Relaxed structures: amorphous Si30Ge15Te39Se16

A learned potential made each cell by melting and quenching, and DFT then relaxed it at 0 K.

A cell of the glass, with its volume free (15 Ge, 16 Se, 30 Si and 39 Te atoms), relaxed in r2SCAN+rVV10:
100
Lattice="14.6953 0 0 0 14.6953 0 0 0 14.6953" pbc="T T T"
Te 8.711 6.436 0.08
Ge 8.448 3.808 0.165
Ge 4.845 11.529 0.366
Si 13.931 6.916 0.609
Ge 10.491 2.33 0.705
Te 0.543 11.085 0.662
Se 1.526 7.128 0.884
Si 13.458 4.615 0.987
Ge 7.068 12.084 1.144
Te 6.117 3.4 1.345
Se 13.444 0.045 1.352
Te 5.209 8.007 1.64
Se 10.851 12.276 1.595
Te 7.027 14.647 1.567
Te 0.701 3.501 2.136
Te 12.38 7.811 2.22
Te 11.415 4.264 2.541
Se 3.578 11.581 2.485
Te 9.046 8.972 2.591
Si 11.971 13.801 2.832
Si 14.212 1.471 2.99
Ge 7.196 10.718 3.196
Si 4.903 9.886 3.299
Te 3.493 0.819 3.365
Si 10.2 11.025 3.438
Se 10.489 0.667 3.649
Si 12.161 2.216 3.969
Se 3.189 5.615 4.103
Si 1.136 0.473 4.386
Se 0.667 8.225 4.59
Te 0.84 12.662 4.645
Te 12.299 10.419 4.671
Se 8.557 12.04 4.703
Si 13.036 12.795 4.715
Ge 5.333 13.815 4.898
Te 7.017 5.214 4.987
Se 6.571 1.291 5.331
Si 4.51 2.189 5.327
Si 2.707 7.485 5.355
Se 4.346 9.167 5.394
Si 4.64 4.549 5.533
Se 12.001 6.97 5.843
Te 11.649 3.08 6.264
Te 0.846 1.801 6.472
Si 14.099 7.687 6.473
Te 8.588 8.313 7.034
Ge 12.412 13.469 6.992
Si 3.255 1.327 7.102
Si 7.678 5.948 7.287
Te 3.947 13.643 7.277
Ge 11.193 0.861 7.634
Si 2.558 6.769 7.591
Se 10.765 11.643 7.557
Te 0.309 5.712 7.705
Si 10.928 7.776 7.719
Se 14.097 9.612 7.728
Si 4.057 5.01 7.81
Te 8.73 0.087 8.137
Te 9.141 4.25 8.469
Te 14.385 13.07 8.632
Ge 3.38 2.921 8.877
Te 3.032 8.857 8.877
Ge 11.989 9.688 8.899
Te 5.869 6.268 8.983
Si 9.624 12.724 9.284
Si 10.437 6.19 9.378
Te 12.076 1.71 9.932
Te 7.615 11.326 9.946
Te 1.103 2.624 10.119
Se 12.35 5.278 10.249
Te 5.37 2.175 10.319
Si 13.104 14.208 10.467
Se 9.122 7.341 10.874
Si 3.292 7.829 11.199
Se 14.403 7.832 11.286
Si 12.765 10.478 11.33
Ge 2.432 0.61 11.359
Te 2.85 5.411 11.443
Te 1.794 11.344 11.417
Te 11.197 12.717 11.392
Ge 5.511 4.515 11.767
Te 8.514 3.504 12.181
Si 1.522 8.966 12.151
Si 7.31 12.479 12.222
Te 8.382 0.038 12.272
Te 5.403 8.79 12.259
Si 11.839 5.591 12.464
Si 9.522 5.803 12.527
Te 14.556 14.64 12.487
Ge 14.356 11.846 12.914
Te 4.799 13.159 12.854
Si 13.115 7.446 13.172
Te 11.533 9.393 13.355
Te 12.532 3.378 13.591
Ge 5.014 2.755 13.664
Ge 6.254 0.542 13.796
Te 8.284 10.859 13.875
Te 2.756 1.468 13.97
Si 1.804 9.118 14.443
Si 4.189 9.335 14.41

A cell of the glass, with its volume free (15 Ge, 16 Se, 30 Si and 39 Te atoms), relaxed in r2SCAN+rVV10:
100
Lattice="14.6931 0 0 0 14.6931 0 0 0 14.6931" pbc="T T T"
Te 5.954 2.259 0.046
Te 1.832 5.32 0.123
Si 8.536 7.87 0.12
Se 12.754 5.788 0.312
Te 8.432 5.446 0.746
Si 6.956 9.547 0.712
Te 14.393 9.335 0.848
Si 3.232 11.003 0.767
Te 8.693 13.595 0.81
Si 0.73 3.172 0.902
Se 10.517 8.65 1.039
Ge 4.608 9.024 1.008
Ge 2.089 0.096 1.174
Te 4.363 13.258 1.397
Si 13.392 4.076 1.67
Te 11.329 12.194 1.967
Te 5.275 5.366 2.115
Si 1.27 10.902 2.064
Te 0.275 13.202 2.153
Si 11.509 2.828 2.255
Si 1.797 6.531 2.37
Te 2.376 2.251 2.638
Si 9.909 10.183 2.618
Si 3.953 7.412 2.669
Se 7.632 10.399 2.744
Si 0.08 8.004 2.976
Se 12.528 1.039 3.203
Ge 5.057 1.122 3.948
Ge 14.057 4.66 3.869
Ge 6.945 6.56 3.932
Te 7.798 0.657 4.127
Te 10.247 4.068 4.142
Te 1.905 4.967 4.343
Te 1.316 9.76 4.324
Te 12.958 6.937 4.402
Se 10.677 9.354 4.663
Ge 13.622 2.443 4.885
Te 4.703 7.791 5.015
Te 12.566 12.776 5.285
Te 1.063 1.094 5.535
Si 8.49 2.703 5.452
Ge 6.883 4.524 5.466
Te 5.33 11.479 5.673
Ge 5.497 14.09 5.702
Te 4.655 3.059 5.848
Si 10.876 11.13 6.126
Se 8.937 12.32 6.08
Se 7.447 8.7 6.941
Se 12.523 2.328 7
Te 1.366 12.39 7.006
Si 7.361 10.976 7.116
Si 14.205 0.853 7.497
Si 13.743 13.29 7.45
Se 9.044 1.924 7.595
Ge 7.088 5.024 7.847
Si 5.176 2.147 8.233
Te 5.111 14.36 8.211
Te 9.504 6.017 8.269
Se 1.863 8.629 8.288
Ge 11.397 10.559 8.434
Te 12.668 8.297 8.627
Te 4.658 5.788 8.688
Si 7.321 2.887 8.772
Si 8.395 8.142 8.984
Te 1.291 3.772 9.142
Se 7.533 11.492 9.344
Si 1.867 12.381 9.42
Si 3.786 3.522 9.543
Ge 12.816 12.338 9.465
Si 0.306 1.432 9.588
Si 0.18 8.916 9.718
Si 9.403 10.121 9.655
Ge 3.813 9.06 9.793
Se 3.892 11.557 9.835
Se 0.053 11.212 10.505
Te 1.982 14.582 10.681
Te 12.733 1.61 10.814
Te 6.932 7.625 11.009
Te 7.87 3.109 11.212
Te 9.579 13.924 11.348
Si 12.102 13.863 11.312
Se 3.859 3.169 11.802
Te 0.515 7.661 11.881
Si 9.914 9.911 11.923
Te 5.696 14.207 11.95
Te 10.657 5.963 12.027
Si 2.701 8.971 12.055
Si 5.811 2.044 12.243
Se 12.128 9.905 12.441
Si 8.986 7.839 12.483
Ge 9.179 11.966 13.142
Te 2.353 11.288 13.161
Se 13.076 13.491 13.347
Te 6.634 11.034 13.356
Te 4.255 7.616 13.536
Te 0.907 1.365 13.854
Ge 11.539 11.738 13.973
Si 10.675 4.982 14.351
Ge 6.427 14.38 14.444
Te 10.523 2.427 14.657

A cell of the glass, with its volume free (15 Ge, 16 Se, 30 Si and 39 Te atoms), relaxed in r2SCAN+rVV10:
100
Lattice="14.6144 0 0 0 14.6144 0 0 0 14.6144" pbc="T T T"
Si 1.505 13.087 0.05
Te 0.596 2.652 0.173
Te 9.114 3.376 0.361
Si 6.891 4.571 0.406
Ge 14.055 7.213 0.377
Se 14.227 14.366 0.48
Si 4.484 12.206 0.646
Ge 12.214 10.839 0.742
Te 5.46 2.527 0.895
Ge 10.65 8.993 1.217
Te 10.564 12.826 1.535
Te 3.843 6.07 1.562
Si 8.482 11.366 1.675
Si 1.488 9.682 1.85
Si 2.477 11.76 1.789
Se 7.43 6.205 1.94
Te 11.623 6.641 1.889
Si 9.49 5.167 2.069
Te 11.982 2.185 2.311
Si 3.757 3.697 2.297
Ge 6.267 12.166 2.321
Si 1.464 3.266 2.481
Te 13.826 10.4 2.707
Se 8.897 9.427 2.807
Ge 9.67 0.781 3.024
Se 0.369 5.145 3.143
Se 5.349 10.331 3.58
Se 1.204 1.422 3.83
Ge 2.42 6.33 3.779
Se 1.964 8.658 3.849
Te 6.224 14.335 3.779
Se 2.198 12.667 3.884
Ge 9.855 4.402 4.321
Te 7.951 2.689 4.508
Se 4.459 3.311 4.517
Si 11.579 2.858 4.696
Si 3.942 11.556 4.89
Te 5.686 7.17 5.153
Ge 10.678 0.766 5.356
Si 2.764 1.949 5.457
Si 5.174 13.271 5.817
Ge 3.684 5.509 5.946
Se 9.893 6.161 5.938
Te 12.952 14.105 5.89
Se 13.105 3.842 6.07
Se 10.709 10.068 6.332
Te 13.663 7.672 6.372
Se 8.603 12.796 6.377
Se 3.165 10.279 6.639
Si 12.023 5.751 6.703
Si 3.817 0.265 6.821
Ge 8.636 1.001 6.756
Si 4.775 8.67 6.932
Te 1.547 3.307 7.251
Si 6.604 12.239 7.42
Si 10.188 11.792 7.748
Si 12.229 9.198 7.782
Te 6.878 9.729 7.872
Te 5.351 1.925 7.978
Si 12.147 13.02 7.993
Te 6.911 5.489 8.231
Te 2.332 13.512 8.289
Te 3.112 7.362 8.384
Te 13.704 11.103 8.68
Si 3.41 3.207 8.976
Si 11.941 5.653 9.019
Te 10.033 1.599 9.299
Se 14.041 1.196 9.375
Ge 4.533 5.387 9.442
Te 10.926 7.913 9.599
Si 12.084 0.061 9.738
Te 14.381 5.385 9.707
Te 6.467 13.414 9.677
Si 10.618 3.977 10.071
Te 9.747 11.41 10.128
Ge 8.296 4.676 10.305
Ge 3.782 13.399 10.669
Ge 6.954 11.02 10.896
Te 2.74 2.151 11.236
Te 3.949 10.61 11.179
Si 0.189 1.816 11.456
Te 6.936 2.907 11.705
Si 13.938 4.018 11.774
Te 8.215 6.674 11.943
Te 4.205 6.075 11.973
Te 11.654 14.157 12.185
Te 0.748 12.343 12.324
Te 11.511 3.995 12.435
Te 13.259 8.03 12.643
Si 6.4 5.149 12.792
Ge 12.418 10.646 12.796
Si 14.073 14.497 12.758
Se 7.278 12.537 13.008
Te 9.896 9.364 13.243
Te 0.762 5.201 13.575
Si 4.299 10.453 13.686
Te 2.144 9.04 14.11
Si 7.939 10.735 14.137
Te 6.183 8.894 14.32
Te 3.639 14.412 14.335

A cell of the glass, with its volume free (15 Ge, 16 Se, 30 Si and 39 Te atoms), relaxed in r2SCAN+rVV10:
100
Lattice="14.6154 0 0 0 14.6154 0 0 0 14.6154" pbc="T T T"
Ge 0.989 1.122 0.072
Ge 6.924 6.136 0.1
Si 12.77 13.2 0.402
Si 2.711 4.792 0.468
Te 8.761 12.714 0.535
Te 13.261 4.628 0.701
Se 10.693 1.682 0.753
Te 3.86 2.566 0.826
Ge 14.144 9.392 1.09
Si 10.753 14.122 1.247
Te 5.272 13.53 1.383
Ge 2.81 14.291 1.774
Te 1.465 11.767 1.973
Si 14.172 13.508 2.24
Se 14.442 1.138 2.345
Te 7.638 2.919 2.359
Te 2.321 5.964 2.624
Te 6.41 6.997 2.636
Si 5.221 3.113 2.887
Te 10.438 5.174 2.875
Si 4.652 5.351 3.383
Se 9.893 8.718 3.575
Si 10.857 13.816 3.604
Ge 8.035 4.998 4.03
Se 12.851 10.684 3.96
Ge 2.019 9.904 4.105
Si 12.948 12.946 4.103
Se 9.267 12.232 4.152
Te 4.718 10.539 4.365
Te 2.746 0.113 4.524
Si 11.092 6.966 4.465
Te 13.628 7.033 4.467
Si 4.774 1.656 4.701
Si 10.688 10.517 4.713
Te 10.815 1.415 4.8
Te 6.59 14.593 5.145
Si 4.551 5.593 5.707
Se 2.524 6.672 6.023
Ge 4.592 12.946 6.045
Se 1.385 11.237 6.113
Se 13.787 13.6 6.091
Si 12.803 1.036 6.342
Te 0.096 2.726 6.3
Se 10.452 6.489 6.608
Te 6.358 7.166 6.564
Si 4.919 9.282 6.626
Te 4.509 3.262 6.711
Si 13.772 7.895 6.833
Te 8.761 3.347 7.127
Te 10.551 10.521 7.203
Si 0.855 9.437 7.381
Si 2.935 8.333 7.555
Si 11.55 8.266 7.554
Te 6.588 10.959 7.592
Te 8.633 13.765 8.311
Si 11.906 0.91 8.53
Si 9.58 1.468 8.524
Te 14.344 6.098 8.546
Ge 0.695 1.79 8.691
Se 1.443 14.104 8.712
Ge 8.328 5.264 9.055
Se 12.317 13.357 9.222
Se 3.37 7.193 9.497
Te 14.603 10.177 9.644
Te 5.351 14.509 9.563
Se 11.281 7.949 9.826
Ge 5.821 11.953 9.951
Te 13.214 2.362 10.106
Si 13.552 7.901 10.145
Te 2.668 2.667 10.156
Se 3.594 10.979 10.151
Si 10.284 13.288 10.229
Si 2.962 0.143 10.316
Te 6.086 4.255 10.283
Si 9.279 2.006 10.742
Te 10.405 4.332 10.739
Si 4.183 8.877 10.782
Te 9.737 10.97 11.013
Se 6.408 8.503 11.096
Si 7.467 2.931 11.841
Te 0.711 5.237 11.832
Ge 7.455 11.91 11.92
Si 10.179 0.246 11.971
Si 14.168 7.381 12.405
Te 2.434 13.754 12.587
Ge 3.362 8.47 12.996
Si 6.763 9.817 12.986
Si 8.288 13.974 13.01
Ge 11.824 1.729 13.14
Te 8.931 4.599 13.192
Te 0.927 9.438 13.251
Ge 4.955 13.173 13.308
Se 13.626 14.539 13.35
Te 4.336 6.009 13.431
Te 6.536 1.181 13.473
Ge 0.739 3.843 14.045
Te 8.368 8.458 14.302
Te 12.366 10.817 14.257
Te 12.519 7.19 14.364
Te 4.639 10.299 14.354

A cell of the glass, with its volume free (15 Ge, 16 Se, 30 Si and 39 Te atoms), relaxed in r2SCAN+rVV10:
100
Lattice="14.7313 0 0 0 14.7313 0 0 0 14.7313" pbc="T T T"
Te 1.692 0.91 0.034
Te 8.12 1.732 0.187
Te 4.446 3.392 0.418
Te 7.745 6.069 0.671
Te 0.326 8.827 0.671
Ge 3.919 11.148 0.668
Te 9.51 12.38 0.782
Se 13.521 12.974 0.817
Te 4.124 7.234 0.945
Ge 6.884 3.743 1.338
Se 6.159 9.971 1.308
Si 0.656 14.007 1.663
Te 1.772 5.244 2
Si 7.628 11.577 2.305
Te 2.473 12.434 2.531
Te 12.063 5.836 2.732
Si 0.916 7.49 2.8
Te 13.079 2.236 3.1
Se 9.526 8.605 3.34
Te 6.419 13.569 3.284
Si 0.068 0.456 3.667
Te 13.38 10.384 3.703
Ge 0.329 3.836 3.751
Si 7.212 3.951 3.751
Te 2.557 8.702 4.194
Si 8.334 10.363 4.222
Te 10.509 13.63 4.169
Te 9.451 2.988 4.326
Se 6.859 6.153 4.306
Ge 14.153 6.225 4.29
Te 1.974 1.895 4.467
Se 5.613 2.597 4.593
Si 10.565 5.204 4.66
Ge 1.099 11.066 4.76
Si 8.97 6.975 4.891
Te 5.988 9.845 5.042
Si 12.402 12.223 5.07
Si 5.862 12.317 5.475
Si 9.392 11.935 5.7
Te 14.282 13.823 5.761
Te 3.546 13.086 6.095
Se 3.525 4.915 6.383
Si 5.349 3.505 6.705
Ge 11.913 5.083 6.703
Te 13.028 7.49 6.658
Se 11.258 11.319 6.883
Te 13.893 3.362 7.118
Te 8.983 8.065 7.11
Te 7.606 12.889 7.222
Se 0.646 10.834 7.608
Se 4.826 1.51 7.725
Ge 6.592 7.016 7.814
Te 7.318 4.394 7.885
Ge 1.658 8.554 8.036
Si 2.657 11.815 8.18
Si 2.746 4.608 8.494
Te 4.201 9.799 8.605
Se 10.569 4.879 8.661
Te 1.308 0.856 8.814
Si 0.415 4.748 8.862
Si 13.939 6.728 9.003
Si 3.281 2.38 9.115
Se 3.866 6.011 9.922
Si 11.923 6.068 10.07
Se 0.241 8.337 10.139
Te 7.151 8.569 10.14
Ge 3.043 13.19 10.232
Se 12.94 1.326 10.27
Se 11.065 8.023 10.831
Te 9.543 1.593 10.866
Si 0.36 1.68 11.037
Ge 4.054 10.977 11.039
Si 0.706 4.055 11.186
Te 6.152 0.384 11.334
Te 7.978 12.798 11.258
Te 3.768 2.245 11.621
Se 7.113 4.231 11.618
Te 0.906 12.527 11.662
Ge 2.995 4.796 11.79
Si 11.725 2.391 11.86
Si 12.089 4.698 11.951
Te 3.057 8.802 12.21
Te 11.698 12.804 12.209
Si 7.605 7.742 12.415
Ge 6.092 11.31 12.404
Si 7.65 2.174 12.461
Si 0.494 0.009 12.717
Si 9.976 7.356 12.757
Te 14.262 5.13 13.127
Ge 9.569 14.208 13.099
Si 6.585 5.817 13.187
Se 10.36 5.157 13.339
Ge 9.605 10.663 13.49
Si 13.151 14.253 13.657
Si 4.329 5.531 13.783
Ge 7.327 9.724 13.811
Te 4.76 13.051 13.874
Te 11.996 1.674 14.271
Te 11.011 8.7 14.591
Si 2.753 9.107 14.679

A cell of the glass, with its volume free (15 Ge, 16 Se, 30 Si and 39 Te atoms), relaxed in r2SCAN+rVV10:
100
Lattice="14.561 0 0 0 14.561 0 0 0 14.561" pbc="T T T"
Si 12.561 3.939 0.038
Te 3.724 6.391 0.11
Ge 7.855 9.947 0.132
Si 13.244 12.49 0.345
Te 7.58 6.603 0.606
Si 7.836 3.094 0.692
Te 10.764 12.701 0.678
Te 0.02 0.013 0.771
Ge 1.394 6.6 1.173
Si 0.758 4.33 1.256
Si 4.28 4.296 1.404
Te 4.727 9.518 1.703
Si 4.097 13.538 1.726
Te 8.424 0.957 1.84
Si 7.071 8.664 2.047
Si 13.962 11.038 2.027
Se 2.452 3.055 2.103
Si 13.604 8.753 2.069
Se 1.663 11.18 2.059
Si 1.799 13.449 2.236
Si 7.547 4.746 2.316
Te 13.162 4.255 2.493
Ge 5.73 11.858 2.541
Se 11.53 8.263 2.865
Se 4.943 0.613 3.185
Se 5.495 4.599 3.331
Te 1.109 7.95 3.409
Si 9.519 1.913 3.896
Te 12.726 12.041 3.964
Te 9.308 4.472 4.094
Ge 8.389 8.192 4.068
Te 8.988 10.83 4.427
Si 11.34 9.96 4.452
Te 11.925 1.421 4.57
Te 1.423 14.293 4.574
Si 3.924 14.091 4.947
Te 4.425 11.612 5.034
Se 8.505 0.49 5.395
Ge 1.477 5.785 5.39
Te 6.287 7.818 5.648
Te 0.762 10.487 6.234
Si 10.565 0.501 6.498
Se 11.545 9.033 6.555
Ge 6.585 10.258 6.578
Se 4.327 0.943 6.728
Te 12.628 4.823 6.892
Te 2.843 7.551 6.951
Se 2.015 3.494 7.142
Si 14.514 6.583 7.114
Si 13.754 8.827 7.246
Ge 4.036 5.156 7.269
Te 10.956 12.681 7.293
Te 14.045 0.614 7.588
Se 9.909 2.067 8.016
Te 6.71 3.438 8.011
Te 7.147 13.234 8.259
Si 13.147 13.041 8.572
Te 9.429 6.365 8.655
Ge 0.42 11.424 8.723
Si 5.039 14.519 8.665
Te 5.074 9.647 8.923
Si 11.591 5.095 9.137
Si 1.14 3.565 9.224
Ge 0.44 5.876 9.39
Se 13.648 9.427 9.477
Si 5.589 1.992 9.723
Ge 13.76 2.081 9.731
Te 9.097 10.238 9.708
Si 7.917 4.727 9.826
Si 3.996 5.378 9.802
Ge 2.22 9.711 9.758
Si 6.755 11.284 9.839
Ge 11.23 2.836 9.88
Te 3.132 13.486 9.953
Se 12.975 6.066 10.693
Te 3.269 3.093 10.833
Si 12.817 13.651 10.84
Te 2.276 6.908 10.976
Se 10.705 14.415 11.034
Te 6.111 5.919 11.136
Si 9.121 3.177 11.188
Ge 9.1 12.6 11.355
Se 14.37 0.593 11.541
Te 7.341 1.349 11.468
Ge 8.568 8.183 11.48
Si 6.138 11.597 12.096
Si 3.927 12.404 12.15
Te 2.345 10.498 12.428
Te 13.19 11.551 12.419
Te 6.205 9.123 12.728
Si 10.637 11.579 12.972
Ge 9.565 3.563 13.552
Te 10.19 9.143 13.589
Se 0.11 3.905 13.659
Te 3.959 14.353 13.802
Se 11.003 5.478 13.946
Te 11.45 1.803 14.019
Te 5.567 3.023 14.192
Te 7.292 12.486 14.228
Te 14.086 7.782 14.345
